Relaxed surfaces of BaInSn (P63/mmc)

Miller indices refer to the conventional cell with roughly a = 5.0 Å, c = 19.8 Å. A slab's termination, or an adsorbate's site, needn't be the most stable one. Unless it was free, the lattice is the bulk crystal's, which may come from another functional.

A (10-14) slab with O added as an adsorbate (24 Ba, 24 In, 1 O and 24 Sn atoms), relaxed in RPBE with the first 40 atoms held:
73
Lattice="10.0497 0 0 0 26.778 0 0 0 24.2846" pbc="T T F"
Sn 0 11.687 6.964
Sn 5.025 11.687 6.964
Sn 2.512 18.413 7.002
Sn 7.537 18.413 7.002
In 2.512 5.299 7.081
In 7.537 5.299 7.081
In 0 25.41 7.245
In 5.025 25.41 7.245
Ba 2.512 1.176 7.498
Ba 7.537 1.176 7.498
Ba 2.512 14.451 7.498
Ba 7.537 14.451 7.498
Ba 0 7.918 7.587
Ba 5.025 7.918 7.587
Ba 0 21.174 7.623
Ba 5.025 21.174 7.623
Sn 2.512 23.889 8.013
Sn 7.537 23.889 8.013
Sn 0 3.979 8.092
Sn 5.025 3.979 8.092
In 0 17.364 8.086
In 5.025 17.364 8.086
In 2.512 10.914 8.335
In 7.537 10.914 8.335
In 0 1.638 9.995
In 5.025 1.638 9.995
Sn 2.512 8.499 10.155
Sn 7.537 8.499 10.155
Sn 0 15.557 10.437
Sn 5.025 15.557 10.437
In 2.512 22.453 10.624
In 7.537 22.453 10.624
Ba 2.512 4.903 10.892
Ba 7.537 4.903 10.892
Ba 0 11.601 10.865
Ba 5.025 11.601 10.865
Ba 2.512 18.292 10.892
Ba 7.537 18.292 10.892
Ba 0 24.982 10.92
Ba 5.025 24.982 10.92
In 2.513 14.143 11.17
In 7.537 14.143 11.17
Sn 0 21.024 11.313
Sn 5.025 21.015 11.289
Sn 2.507 1.312 11.639
Sn 7.543 1.312 11.639
In 0 8.16 11.784
In 5.025 8.165 11.789
In 2.564 25.651 13.42
In 7.485 25.651 13.42
In 0 19.134 13.627
Sn 0 5.828 13.691
Sn 5.025 5.833 13.698
In 5.025 19.261 13.677
Sn 2.515 12.691 13.765
Sn 7.535 12.691 13.765
Ba 0 1.925 14.162
Ba 5.025 1.9 14.178
Ba 0 15.402 14.168
Ba 5.025 15.42 14.162
Ba 2.511 8.621 14.291
Ba 7.539 8.621 14.291
In 0 11.171 14.521
In 5.025 11.167 14.531
Ba 2.204 22.2 14.484
Ba 7.845 22.2 14.484
In 2.513 4.503 14.704
In 7.536 4.503 14.704
Sn 2.523 18.156 14.749
Sn 7.527 18.156 14.749
Sn 5.025 24.96 14.873
Sn 0 25.194 15.067
O 0 23.095 15.153

A (10-14) slab with O added as an adsorbate (24 Ba, 24 In, 1 O and 24 Sn atoms), relaxed in RPBE with the first 40 atoms held:
73
Lattice="10.0497 0 0 0 26.778 0 0 0 24.2846" pbc="T T F"
Sn 0 11.687 6.964
Sn 5.025 11.687 6.964
Sn 2.512 18.413 7.002
Sn 7.537 18.413 7.002
In 2.512 5.299 7.081
In 7.537 5.299 7.081
In 0 25.41 7.245
In 5.025 25.41 7.245
Ba 2.512 1.176 7.498
Ba 7.537 1.176 7.498
Ba 2.512 14.451 7.498
Ba 7.537 14.451 7.498
Ba 0 7.918 7.587
Ba 5.025 7.918 7.587
Ba 0 21.174 7.623
Ba 5.025 21.174 7.623
Sn 2.512 23.889 8.013
Sn 7.537 23.889 8.013
Sn 0 3.979 8.092
Sn 5.025 3.979 8.092
In 0 17.364 8.086
In 5.025 17.364 8.086
In 2.512 10.914 8.335
In 7.537 10.914 8.335
In 0 1.638 9.995
In 5.025 1.638 9.995
Sn 2.512 8.499 10.155
Sn 7.537 8.499 10.155
Sn 0 15.557 10.437
Sn 5.025 15.557 10.437
In 2.512 22.453 10.624
In 7.537 22.453 10.624
Ba 2.512 4.903 10.892
Ba 7.537 4.903 10.892
Ba 0 11.601 10.865
Ba 5.025 11.601 10.865
Ba 2.512 18.292 10.892
Ba 7.537 18.292 10.892
Ba 0 24.982 10.92
Ba 5.025 24.982 10.92
In 2.513 14.143 11.164
In 7.537 14.149 11.17
Sn -0.001 21.021 11.333
Sn 5.025 21.021 11.334
Sn 2.512 1.183 11.484
Sn 7.538 1.348 11.674
In 0.017 8.237 11.836
In 5.008 8.238 11.837
In 2.512 25.627 13.409
In 7.538 25.74 13.473
Sn 5.15 5.797 13.61
Sn 9.926 5.801 13.615
In 5.032 19.248 13.71
In 10.043 19.249 13.71
Sn 2.513 12.703 13.764
Sn 7.538 12.725 13.776
Ba 0.005 15.433 14.161
Ba 5.02 15.431 14.164
Ba 7.534 8.685 14.293
Ba 2.515 8.763 14.303
Ba 2.512 22.125 14.291
Ba 7.538 22.162 14.287
Ba 0.366 2.02 14.4
Ba 4.663 2.018 14.396
In 10.036 11.209 14.549
In 5.039 11.214 14.562
In 2.515 5.055 14.693
Sn 2.513 18.178 14.756
Sn 7.537 18.167 14.767
Sn 0.001 24.873 14.78
Sn 5.024 24.873 14.777
In 7.539 4.459 14.946
O 2.515 2.972 15.093

A (10-14) slab (24 Ba, 24 In and 24 Sn atoms), relaxed in RPBE with the first 40 atoms held:
72
Lattice="10.0497 0 0 0 26.778 0 0 0 24.2846" pbc="T T F"
Sn 0 11.687 6.964
Sn 5.025 11.687 6.964
Sn 2.512 18.413 7.002
Sn 7.537 18.413 7.002
In 2.512 5.299 7.081
In 7.537 5.299 7.081
In 0 25.41 7.245
In 5.025 25.41 7.245
Ba 2.512 1.176 7.498
Ba 7.537 1.176 7.498
Ba 2.512 14.451 7.498
Ba 7.537 14.451 7.498
Ba 0 7.918 7.587
Ba 5.025 7.918 7.587
Ba 0 21.174 7.623
Ba 5.025 21.174 7.623
Sn 2.512 23.889 8.013
Sn 7.537 23.889 8.013
Sn 0 3.979 8.092
Sn 5.025 3.979 8.092
In 0 17.364 8.086
In 5.025 17.364 8.086
In 2.512 10.914 8.335
In 7.537 10.914 8.335
In 0 1.638 9.995
In 5.025 1.638 9.995
Sn 2.512 8.499 10.155
Sn 7.537 8.499 10.155
Sn 0 15.557 10.437
Sn 5.025 15.557 10.437
In 2.512 22.453 10.624
In 7.537 22.453 10.624
Ba 2.512 4.903 10.892
Ba 7.537 4.903 10.892
Ba 0 11.601 10.865
Ba 5.025 11.601 10.865
Ba 2.512 18.292 10.892
Ba 7.537 18.292 10.892
Ba 0 24.982 10.92
Ba 5.025 24.982 10.92
In 2.512 14.141 11.172
In 7.537 14.146 11.174
Sn -0.001 21.038 11.357
Sn 5.025 21.038 11.357
Sn 2.512 1.307 11.621
Sn 7.537 1.317 11.629
In 0.001 8.172 11.791
In 5.023 8.162 11.783
In 2.513 25.685 13.449
In 7.537 25.695 13.454
Sn 0.002 5.829 13.682
Sn 5.024 5.835 13.691
In 5.026 19.229 13.704
In 10.048 19.23 13.703
Sn 2.512 12.69 13.769
Sn 7.537 12.69 13.765
Ba 0.014 1.895 14.198
Ba 5.011 1.894 14.197
Ba 0.002 15.422 14.161
Ba 5.022 15.416 14.159
Ba 2.515 8.639 14.281
Ba 7.535 8.625 14.272
Ba 2.512 22.138 14.277
Ba 7.538 22.137 14.29
In 5.028 11.176 14.537
In 10.047 11.173 14.538
In 2.513 4.525 14.71
In 7.538 4.51 14.709
Sn 2.512 18.159 14.756
Sn 7.538 18.164 14.769
Sn 5.027 24.895 14.808
Sn 10.047 24.897 14.808
